Relaxed structures: Immm Rb2PtS2(013) on Fd-3m Si(110)

3 cells of Rb2PtS2(013) on 6 of Si(110), with [100] along [001]; the film is strained by −0.6% and −3.5% in the plane and +1.9% along its normal. The learned potential PET-MAD placed the film on the substrate, for up to three pairs of terminations. DFT then relaxed up to 6 Å on each side of the interface, with the rest of the substrate held and the rest of the film rigid, and the same atoms of each slab alone.

The interface (12 H, 24 Pt, 48 Rb, 48 S and 144 Si atoms), relaxed in r2SCAN+rVV10:
276
Lattice="0 10.862 0 -11.5209 -5.431 0 0 0 60.48" pbc="T T F"
H -11.513 -3.208 6.785
H -7.673 -3.208 6.785
H -9.589 -0.851 6.785
H -5.749 -0.851 6.785
H -1.909 -0.851 6.785
H -11.513 2.223 6.785
H -7.673 2.223 6.785
H -3.832 2.223 6.785
H -9.589 4.58 6.785
H -5.749 4.58 6.785
H -1.909 4.58 6.785
H -3.832 7.654 6.785
Si -11.513 -4.076 8.001
Si -9.593 0.02 8
Si -5.753 0.02 8
Si -1.913 0.02 8
Si -11.513 1.355 8.001
Si -7.672 1.355 8.001
Si -3.832 1.355 8.001
Si -9.593 5.451 8
Si -5.753 5.451 8
Si -1.913 5.451 8
Si -7.672 6.786 8.001
Si -3.832 6.786 8.001
Si -11.515 -2.708 9.901
Si -7.675 -2.708 9.901
Si -9.594 -1.354 9.899
Si -5.754 -1.354 9.899
Si -11.515 2.723 9.901
Si -7.675 2.723 9.901
Si -3.834 2.723 9.901
Si -9.594 4.077 9.899
Si -5.754 4.077 9.899
Si -1.914 4.077 9.899
Si -3.834 8.154 9.901
Si -1.914 9.508 9.899
Si -11.517 -4.072 11.813
Si -9.599 0.004 11.815
Si -5.758 0.004 11.815
Si -1.918 0.004 11.815
Si -11.517 1.359 11.813
Si -7.677 1.359 11.813
Si -3.836 1.359 11.813
Si -9.599 5.435 11.815
Si -5.758 5.435 11.815
Si -1.918 5.435 11.815
Si -7.677 6.79 11.813
Si -3.836 6.79 11.813
Si -7.681 -2.716 13.728
Si -9.601 -1.358 13.728
Si -5.76 -1.358 13.728
Si -7.681 2.715 13.728
Si -3.84 2.715 13.728
Si 0 2.716 13.728
Si -9.601 4.073 13.728
Si -5.76 4.073 13.728
Si -1.92 4.073 13.728
Si -3.84 8.146 13.728
Si 0 8.146 13.728
Si -1.92 9.504 13.728
Si -9.601 0 15.648
Si -5.76 0 15.648
Si -1.92 0 15.648
Si -7.681 1.358 15.648
Si -3.84 1.358 15.648
Si 0 1.358 15.648
Si -9.601 5.431 15.648
Si -5.76 5.431 15.648
Si -1.92 5.431 15.648
Si -7.681 6.789 15.648
Si -3.84 6.789 15.648
Si 0 6.789 15.648
Si -7.681 -2.716 17.568
Si -9.601 -1.358 17.568
Si -5.76 -1.358 17.568
Si -7.681 2.715 17.568
Si -3.84 2.715 17.568
Si 0 2.716 17.568
Si -9.601 4.073 17.568
Si -5.76 4.073 17.568
Si -1.92 4.073 17.568
Si -3.84 8.146 17.568
Si 0 8.146 17.568
Si -1.92 9.504 17.568
Si -9.601 0 19.488
Si -5.76 0 19.488
Si -1.92 0 19.488
Si -7.681 1.358 19.488
Si -3.84 1.358 19.488
Si 0 1.358 19.488
Si -9.601 5.431 19.488
Si -5.76 5.431 19.488
Si -1.92 5.431 19.488
Si -7.681 6.789 19.488
Si -3.84 6.789 19.488
Si 0 6.789 19.488
Si -7.681 -2.716 21.409
Si -9.601 -1.358 21.409
Si -5.76 -1.358 21.409
Si -7.681 2.715 21.409
Si -3.84 2.715 21.409
Si 0 2.715 21.409
Si -9.601 4.073 21.409
Si -5.76 4.073 21.409
Si -1.92 4.073 21.409
Si -3.84 8.146 21.409
Si 0 8.146 21.409
Si -1.92 9.504 21.409
Si -9.601 0 23.329
Si -5.76 0 23.329
Si -1.92 0 23.329
Si -7.681 1.358 23.329
Si -3.84 1.358 23.329
Si 0 1.358 23.329
Si -9.601 5.431 23.329
Si -5.76 5.431 23.329
Si -1.92 5.431 23.329
Si -7.681 6.789 23.329
Si -3.84 6.789 23.329
Si 0 6.789 23.329
Si -9.587 -1.385 25.227
Si -5.781 -1.38 25.234
Si -11.516 2.719 25.244
Si -3.843 2.721 25.239
Si -5.765 4.072 25.249
Si -3.859 8.153 25.245
Si -1.925 9.494 25.239
Si -7.689 -2.775 25.286
Si -11.516 -2.722 25.293
Si -7.693 2.72 25.253
Si -9.609 4.09 25.259
Si -1.925 4.072 25.272
Si -9.586 -0.06 27.14
Si -1.917 0.047 27.12
Si -5.773 0.061 27.124
Si -11.503 1.283 27.109
Si -11.507 -4.086 27.248
Si -7.708 1.361 27.163
Si -3.845 1.397 27.168
Si -5.751 5.417 27.215
Si -1.998 5.532 27.154
Si -7.709 6.725 27.237
Si -3.902 6.886 27.214
Si -9.637 5.344 27.251
Si -5.743 -1.766 28.526
Si -5.716 3.448 28.506
Si -11.497 -2.385 28.921
Si -1.894 9.451 28.929
Si -11.489 2.661 28.977
Si -2.052 4.118 29.001
Si -9.474 -1.219 29.139
Si -7.707 -2.818 29.198
Si -7.757 2.568 29.173
Si -9.55 4.092 29.244
Si -3.733 2.465 29.302
Si -3.805 8.081 29.276
S -1.106 -0.451 30.822
S -0.614 6.908 30.9
S -0.652 2.934 31.162
Rb -5.864 5.154 31.277
Pt -1.98 4.909 31.451
Rb -5.871 1.237 31.648
Pt -2.278 1.327 31.719
Rb -9.605 -4.244 31.808
Pt -2.083 8.546 31.855
Rb -5.842 -2.327 31.975
Rb -9.79 -0.44 32.318
Rb -9.766 3.084 32.309
S -3.302 3.305 32.585
S -3.159 6.593 32.633
S -3.389 -0.525 32.752
S -7.129 6.71 34.226
S -7.088 -0.49 34.326
S -7.105 3.11 34.265
Rb -0.875 3.096 34.689
Rb -0.87 10.376 34.703
Rb -0.85 6.746 34.791
Pt -8.466 -2.325 34.927
Pt -8.48 4.921 34.933
Pt -8.467 1.306 34.985
Rb -4.505 1.351 35.164
Rb -4.579 4.929 35.188
Rb -4.512 8.511 35.226
S -9.85 -4.125 35.562
S -9.839 3.121 35.649
S -9.829 -0.522 35.656
S -1.966 1.304 37.319
S -1.966 4.925 37.319
S -1.966 8.545 37.319
Rb -7.291 -0.51 37.731
Rb -7.291 3.111 37.731
Rb -7.291 6.731 37.731
Pt -3.34 -0.508 37.969
Pt -3.34 3.113 37.969
Pt -3.34 6.733 37.969
Rb -10.916 -2.311 38.21
Rb -10.916 1.31 38.21
Rb -10.916 4.93 38.21
S -4.716 1.301 38.62
S -4.716 4.922 38.62
S -4.716 8.543 38.62
S -8.356 -2.317 40.355
S -8.356 1.304 40.355
S -8.356 4.925 40.355
Rb -2.16 1.3 40.766
Rb -2.16 4.921 40.766
Rb -2.16 8.542 40.766
Pt -9.73 -4.129 41.004
Pt -9.73 -0.508 41.004
Pt -9.73 3.113 41.004
Rb -5.785 -0.501 41.245
Rb -5.785 3.12 41.245
Rb -5.785 6.741 41.245
S -11.106 -2.319 41.655
S -11.106 1.301 41.655
S -11.106 4.922 41.655
S -3.225 -0.506 43.389
S -3.225 3.114 43.389
S -3.225 6.735 43.389
Rb -8.55 -2.32 43.801
Rb -8.55 1.3 43.801
Rb -8.55 4.921 43.801
Pt -4.599 1.302 44.039
Pt -4.599 4.923 44.039
Pt -4.599 8.544 44.039
Rb -0.654 1.31 44.28
Rb -0.654 4.93 44.28
Rb -0.654 8.551 44.28
S -5.975 -0.509 44.69
S -5.975 3.112 44.69
S -5.975 6.732 44.69
S -9.615 -4.127 46.425
S -9.615 -0.506 46.425
S -9.615 3.114 46.425
Rb -3.419 -0.51 46.836
Rb -3.419 3.111 46.836
Rb -3.419 6.731 46.836
Pt -10.989 -2.318 47.074
Pt -10.989 1.302 47.074
Pt -10.989 4.923 47.074
Rb -7.043 -2.311 47.315
Rb -7.043 1.31 47.315
Rb -7.043 4.93 47.315
S -0.844 1.301 47.725
S -0.844 4.922 47.725
S -0.844 8.543 47.725
S -4.559 1.303 49.471
S -4.559 4.924 49.471
S -4.559 8.544 49.471
Rb -9.789 -4.126 49.83
Rb -9.789 -0.506 49.83
Rb -9.789 3.115 49.83
Pt -5.89 -0.507 50.218
Pt -5.89 3.113 50.218
Pt -5.89 6.734 50.218
Rb -1.91 -0.506 50.277
Rb -1.91 3.115 50.277
Rb -1.91 6.735 50.277
S -7.211 -2.318 50.98
S -7.211 1.303 50.98
S -7.211 4.923 50.98
S -10.9 -2.313 52.333
S -10.9 1.308 52.333
S -10.9 4.929 52.333
Rb -4.467 1.306 52.878
Rb -4.467 4.927 52.878
Rb -4.467 8.548 52.878
Pt -0.739 1.307 53.003
Pt -0.739 4.927 53.003
Pt -0.739 8.548 53.003
Rb -8.564 -0.503 53.366
Rb -8.564 3.118 53.366
Rb -8.564 6.738 53.366
S -2.065 -0.504 53.692
S -2.065 3.116 53.692
S -2.065 6.737 53.692

The strained slab of Immm Rb2PtS2(013) alone (24 Pt, 48 Rb and 48 S atoms), relaxed in r2SCAN+rVV10:
120
Lattice="0 10.862 0 -11.5209 -5.431 0 0 0 35.84" pbc="T T F"
S -0.839 3.114 6.726
S -0.838 6.735 6.725
S -0.838 10.355 6.725
Rb -5.756 -2.317 7.025
Rb -5.754 1.304 7.022
Rb -5.754 4.925 7.023
Pt -2.159 1.303 7.446
Pt -2.159 4.925 7.447
Pt -2.159 8.545 7.446
Rb -9.991 -4.128 7.574
Rb -9.99 -0.507 7.572
Rb -9.99 3.114 7.573
S -3.508 -0.507 8.159
S -3.507 3.114 8.159
S -3.508 6.735 8.16
S -7.216 -0.504 9.427
S -7.216 3.117 9.427
S -7.215 6.737 9.427
Rb -0.972 3.117 10.136
Rb -0.972 6.738 10.136
Rb -0.973 10.358 10.136
Pt -8.526 -2.314 10.218
Pt -8.526 1.307 10.218
Pt -8.526 4.927 10.218
Rb -4.64 1.305 10.605
Rb -4.64 4.925 10.605
Rb -4.64 8.546 10.605
S -9.846 -4.124 10.99
S -9.846 -0.503 10.989
S -9.846 3.117 10.989
S -2.044 1.309 12.713
S -2.044 4.929 12.713
S -2.044 8.55 12.713
Rb -7.37 -0.505 13.124
Rb -7.37 3.115 13.124
Rb -7.37 6.736 13.124
Pt -3.418 -0.503 13.362
Pt -3.418 3.117 13.362
Pt -3.418 6.738 13.362
Rb -10.994 -2.306 13.604
Rb -10.994 1.314 13.604
Rb -10.994 4.935 13.604
S -4.795 1.306 14.014
S -4.795 4.927 14.014
S -4.795 8.547 14.014
S -8.434 -2.312 15.748
S -8.434 1.309 15.748
S -8.434 4.929 15.748
Rb -2.239 1.305 16.159
Rb -2.239 4.926 16.159
Rb -2.239 8.546 16.159
Pt -9.808 -4.124 16.397
Pt -9.808 -0.503 16.397
Pt -9.808 3.117 16.397
Rb -5.863 -0.496 16.639
Rb -5.863 3.125 16.639
Rb -5.863 6.745 16.639
S -11.184 -2.315 17.049
S -11.184 1.306 17.049
S -11.184 4.927 17.049
S -3.303 -0.502 18.783
S -3.303 3.119 18.783
S -3.303 6.74 18.783
Rb -8.629 -2.316 19.194
Rb -8.629 1.305 19.194
Rb -8.629 4.926 19.194
Pt -4.677 1.307 19.432
Pt -4.677 4.928 19.432
Pt -4.677 8.548 19.432
Rb -0.732 1.314 19.674
Rb -0.732 4.935 19.674
Rb -0.732 8.556 19.674
S -6.053 -0.504 20.084
S -6.053 3.116 20.084
S -6.053 6.737 20.084
S -9.693 -4.122 21.818
S -9.693 -0.502 21.818
S -9.693 3.119 21.818
Rb -3.498 -0.505 22.229
Rb -3.498 3.115 22.229
Rb -3.498 6.736 22.229
Pt -11.067 -2.314 22.467
Pt -11.067 1.307 22.467
Pt -11.067 4.928 22.467
Rb -7.122 -2.306 22.709
Rb -7.122 1.315 22.709
Rb -7.122 4.935 22.709
S -0.922 1.306 23.119
S -0.922 4.927 23.119
S -0.922 8.547 23.119
S -4.637 1.308 24.864
S -4.637 4.929 24.864
S -4.637 8.549 24.864
Rb -9.867 -4.122 25.224
Rb -9.867 -0.501 25.224
Rb -9.867 3.12 25.224
Pt -5.968 -0.503 25.612
Pt -5.968 3.118 25.612
Pt -5.968 6.739 25.612
Rb -1.988 -0.501 25.67
Rb -1.988 3.119 25.67
Rb -1.988 6.74 25.67
S -7.29 -2.313 26.374
S -7.29 1.307 26.374
S -7.29 4.928 26.374
S -10.979 -2.308 27.726
S -10.979 1.313 27.726
S -10.979 4.933 27.726
Rb -4.546 1.311 28.271
Rb -4.546 4.932 28.271
Rb -4.546 8.553 28.271
Pt -0.817 1.311 28.397
Pt -0.817 4.932 28.397
Pt -0.817 8.553 28.397
Rb -8.642 -0.498 28.759
Rb -8.642 3.122 28.759
Rb -8.642 6.743 28.759
S -2.144 -0.5 29.085
S -2.144 3.121 29.085
S -2.144 6.742 29.085
